Relaxed structures: Sr2CN2F2

In Sr2CN2F2, every C atom was replaced by Si or Ge. Each began in the structure of Sr2CN2F2, and the atoms and the lattice relaxed within its symmetry.

Sr2CN2F2 (P-3m1), relaxed in r2SCAN+D3(BJ):
{"group": "P-3m1", "cell": {"a": 4.016, "c": 8.343}, "sites": [["C", "1a", 0, 0, 0], ["F", "2d", "1/3", "2/3", 0.5961], ["N", "2c", 0, 0, 0.1474], ["Sr", "2d", "1/3", "2/3", 0.2964]]}

Sr2SiN2F2 (P-3m1), relaxed in PBEsol:
{"group": "P-3m1", "cell": {"a": 3.985, "c": 9.123}, "sites": [["F", "2d", "1/3", "2/3", 0.5885], ["N", "2c", 0, 0, 0.1758], ["Si", "1a", 0, 0, 0], ["Sr", "2d", "1/3", "2/3", 0.3137]]}

Sr2GeN2F2 (P-3m1), relaxed in PBEsol:
{"group": "P-3m1", "cell": {"a": 4.004, "c": 9.255}, "sites": [["F", "2d", "1/3", "2/3", 0.5871], ["Ge", "1a", 0, 0, 0], ["N", "2c", 0, 0, 0.1825], ["Sr", "2d", "1/3", "2/3", 0.3168]]}

Sr2GeN2F2 (P-3m1), relaxed in r2SCAN+D3(BJ):
{"group": "P-3m1", "cell": {"a": 4.018, "c": 9.278}, "sites": [["F", "2d", "1/3", "2/3", 0.5868], ["Ge", "1a", 0, 0, 0], ["N", "2c", 0, 0, 0.1812], ["Sr", "2d", "1/3", "2/3", 0.3167]]}
